Relaxed crystal structures

Fe(CH6N3)2(SO4)2F (C2/c), relaxed in r2SCAN+rVV10:
{"group": "C2/c", "cell": {"a": 10.88, "b": 15.784, "c": 7.032, "beta": 97.59}, "sites": [["Fe", "4a", 0, 0, 0], ["C", "8f", 0.0811, 0.3273, 0.0557], ["O", "8f", 0.123, 0.0873, 0.1152], ["O", "8f", 0.1334, 0.0813, 0.4611], ["O", "8f", 0.2077, 0.4879, 0.6971], ["O", "8f", 0.2199, 0.3347, 0.6834], ["N", "8f", 0.0187, 0.2563, 0.0059], ["N", "8f", 0.0341, 0.4015, 0.9929], ["N", "8f", 0.1896, 0.3247, 0.1666], ["H", "8f", 0.0452, 0.4036, 0.5992], ["H", "8f", 0.0673, 0.2611, 0.5666], ["H", "8f", 0.0522, 0.1988, 0.0507], ["H", "8f", 0.0873, 0.4538, 0.0197], ["H", "8f", 0.2223, 0.2688, 0.2244], ["H", "8f", 0.2325, 0.3798, 0.2086], ["S", "8f", 0.2114, 0.0856, 0.2998], ["F", "4e", 0, 0.9479, 0.25]]}

FeCN3H6S2 (C2/c), relaxed in r2SCAN+rVV10:
{"group": "C2/c", "cell": {"a": 8.424, "b": 14.758, "c": 5.485, "beta": 113.46}, "sites": [["Fe", "4e", 0, -0.0005, 0.25], ["S", "8f", 0.1623, 0.0837, 0.1011], ["C", "4e", 0, 0.3505, 0.25], ["N", "4e", 0, 0.4403, 0.25], ["N", "8f", 0.1316, 0.3054, 0.2308], ["H", "8f", 0.1064, 0.4759, 0.2631], ["H", "8f", 0.1289, 0.2367, 0.2184], ["H", "8f", 0.2138, 0.3387, 0.1685]]}

Fe2CH4S3 (Cmcm), relaxed in r2SCAN+rVV10:
{"group": "Cmcm", "cell": {"a": 11.388, "b": 10.017, "c": 5.337}, "sites": [["Fe", "8e", 0.1226, 0, 0], ["S", "4c", 0, 0.1282, 0.25], ["S", "8g", 0.226, 0.8811, 0.25], ["C", "4c", 0, 0.6028, 0.25], ["H", "8g", 0.078, 0.54, 0.25], ["H", "8f", 0, 0.6651, 0.4172]]}

FeCN3H6Se2 (P-1), relaxed in r2SCAN+rVV10:
{"group": "P-1", "cell": {"a": 8.181, "b": 9.157, "c": 5.702, "alpha": 106.69, "beta": 93.3, "gamma": 123.03}, "sites": [["Fe", "2i", 0.0003, 0.9996, 0.2522], ["Se", "2i", 0.0994, 0.2536, 0.1267], ["Se", "2i", 0.733, 0.9301, 0.4444], ["C", "2i", 0.7208, 0.4015, 0.2342], ["N", "2i", 0.6023, 0.4579, 0.2353], ["N", "2i", 0.9174, 0.5203, 0.2566], ["N", "2i", 0.6442, 0.2247, 0.2099], ["H", "2i", 0.6605, 0.5947, 0.2712], ["H", "2i", 0.4506, 0.3683, 0.2103], ["H", "2i", 1.003, 0.4712, 0.2415], ["H", "2i", 0.7388, 0.1869, 0.2241], ["H", "2i", 0.9731, 0.6465, 0.2444], ["H", "2i", 0.5102, 0.1484, 0.2493]]}

FeCN4H7S (P-1), relaxed in r2SCAN+rVV10:
{"group": "P-1", "cell": {"a": 7.792, "b": 9.223, "c": 5.325, "alpha": 102.35, "beta": 97.98, "gamma": 125.91}, "sites": [["Fe", "2i", -0.0006, 0.9992, 0.2643], ["S", "2i", -0.0328, 0.1779, 0.0605], ["N", "2i", 0.7628, 0.8481, 0.3971], ["H", "2i", 0.6244, 0.839, 0.3565], ["C", "2i", 0.682, 0.3943, 0.246], ["N", "2i", 0.5647, 0.4542, 0.2516], ["N", "2i", 0.8947, 0.5131, 0.2521], ["N", "2i", 0.5966, 0.2185, 0.245], ["H", "2i", 0.6414, 0.599, 0.2912], ["H", "2i", 0.4011, 0.363, 0.2374], ["H", "2i", 0.9782, 0.4614, 0.2325], ["H", "2i", 0.681, 0.1705, 0.1968], ["H", "2i", 0.95, 0.6328, 0.2099], ["H", "2i", 0.428, 0.118, 0.2018]]}

HC(NH2)2FeS2 (P-1), relaxed in r2SCAN+rVV10:
{"group": "P-1", "cell": {"a": 7.683, "b": 8.256, "c": 5.512, "alpha": 100.33, "beta": 107.89, "gamma": 118.69}, "sites": [["Fe", "2i", -0.0008, 0.0015, 0.2494], ["S", "2i", -0.0144, 0.208, 0.0466], ["S", "2i", 0.7074, 0.8353, 0.331], ["C", "2i", 0.6605, 0.3719, 0.3308], ["H", "2i", 0.5737, 0.4338, 0.382], ["N", "2i", 0.7986, 0.4676, 0.2365], ["N", "2i", 0.6207, 0.2089, 0.371], ["H", "2i", 0.8731, 0.4094, 0.1668], ["H", "2i", 0.6888, 0.136, 0.3224], ["H", "2i", 0.8091, 0.5875, 0.2001], ["H", "2i", 0.5066, 0.147, 0.4417]]}

CoFeC2N6H12S4 (P1), relaxed in r2SCAN+rVV10:
{"group": "P1", "cell": {"a": 7.902, "b": 8.855, "c": 5.503, "alpha": 105.9, "beta": 95.07, "gamma": 121.53}, "sites": [["Fe", "1a", 0.0009, 1, 0.2553], ["Co", "1a", 1.0006, 0.0006, 0.7464], ["S", "1a", 0.081, 0.2358, 0.1151], ["S", "1a", 0.9207, 0.7649, 0.8841], ["S", "1a", 0.7419, 0.9217, 0.4373], ["S", "1a", 0.2595, 0.079, 0.5744], ["C", "1a", 0.7069, 0.3948, 0.2407], ["C", "1a", 0.2927, 0.6049, 0.76], ["N", "1a", 0.5853, 0.4554, 0.2409], ["N", "1a", 0.4153, 0.5454, 0.7632], ["N", "1a", 0.904, 0.5093, 0.2455], ["N", "1a", 0.0949, 0.4889, 0.7508], ["N", "1a", 0.6345, 0.22, 0.2374], ["N", "1a", 0.3654, 0.7802, 0.7652], ["H", "1a", 0.6445, 0.5944, 0.2708], ["H", "1a", 0.3563, 0.4062, 0.7313], ["H", "1a", 0.4314, 0.3676, 0.2214], ["H", "1a", 0.5697, 0.6343, 0.7869], ["H", "1a", 0.9909, 0.456, 0.2303], ["H", "1a", 0.0067, 0.541, 0.761], ["H", "1a", 0.7293, 0.1758, 0.2416], ["H", "1a", 0.2694, 0.8231, 0.7575], ["H", "1a", 0.9499, 0.6273, 0.2036], ["H", "1a", 0.0486, 0.3714, 0.7941], ["H", "1a", 0.5015, 0.1476, 0.2857], ["H", "1a", 0.4976, 0.852, 0.7148]]}

FeCN3H6S2 (P-1), relaxed in r2SCAN+rVV10:
{"group": "P-1", "cell": {"a": 7.955, "b": 8.876, "c": 5.488, "alpha": 105.87, "beta": 94.95, "gamma": 121.59}, "sites": [["Fe", "2i", 0.0002, 0.9996, 0.2517], ["S", "2i", 0.0822, 0.2392, 0.1177], ["S", "2i", 0.7415, 0.9249, 0.4332], ["C", "2i", 0.7057, 0.3946, 0.2405], ["N", "2i", 0.5854, 0.4556, 0.2382], ["N", "2i", 0.9021, 0.5084, 0.2468], ["N", "2i", 0.6324, 0.2201, 0.2377], ["H", "2i", 0.6448, 0.5943, 0.2683], ["H", "2i", 0.4323, 0.3683, 0.2177], ["H", "2i", 0.9884, 0.4553, 0.2352], ["H", "2i", 0.7264, 0.1759, 0.2455], ["H", "2i", 0.9496, 0.6266, 0.2052], ["H", "2i", 0.5005, 0.1492, 0.2879]]}

FeCN3H6S2 (C2/c), relaxed in HSE06+D3:
{"group": "C2/c", "cell": {"a": 8.445, "b": 14.581, "c": 5.61, "beta": 113.88}, "sites": [["Fe", "4e", 0, 0.0003, 0.25], ["C", "4e", 0, 0.6483, 0.25], ["N", "4e", 0, 0.5577, 0.25], ["N", "8f", 0.1281, 0.3064, 0.7231], ["H", "8f", 0.1052, 0.4784, 0.7598], ["H", "8f", 0.1257, 0.237, 0.7106], ["H", "8f", 0.2067, 0.3401, 0.6565], ["S", "8f", 0.1623, 0.0845, 0.6001]]}

FeCN3H6S2 (C2/m), relaxed in r2SCAN+rVV10:
{"group": "C2/m", "cell": {"a": 14.787, "b": 8.094, "c": 5.48, "beta": 110.4}, "sites": [["Fe", "4i", 0.0001, 0, 0.2497], ["C", "4i", 0.3031, 0, 0.3353], ["N", "4i", 0.3933, 0, 0.5069], ["N", "8j", 0.2407, 0.3575, 0.7512], ["H", "8j", 0.0789, 0.3942, 0.3975], ["H", "8j", 0.1903, 0.1451, 0.1233], ["H", "8j", 0.2058, 0.2483, 0.6902], ["S", "4g", 0, 0.2177, 0], ["S", "4i", 0.1268, 0, 0.6196]]}

FeCN3H6S2 (P21/c), relaxed in r2SCAN+rVV10:
{"group": "P2_1/n", "cell": {"a": 7.857, "b": 5.5, "c": 14.093, "beta": 98.38}, "sites": [["Fe", "4e", -0.0009, 0.2497, 0.0009], ["S", "4e", 0.7745, -0.0019, 0.9694], ["S", "4e", 0.9741, 0.504, 0.1213], ["C", "4e", 0.9763, 0.0367, 0.294], ["N", "4e", 0.9611, 0.0793, 0.3858], ["N", "4e", 0.8347, 0.9946, 0.2313], ["N", "4e", 0.1301, 0.0272, 0.2666], ["H", "4e", 0.8413, 0.092, 0.4043], ["H", "4e", 0.0587, 0.1644, 0.4279], ["H", "4e", 0.8423, 0.9866, 0.1602], ["H", "4e", 0.1432, 1.0097, 0.1963], ["H", "4e", 0.7208, 0.0467, 0.2503], ["H", "4e", 0.2401, 0.0316, 0.3149]]}
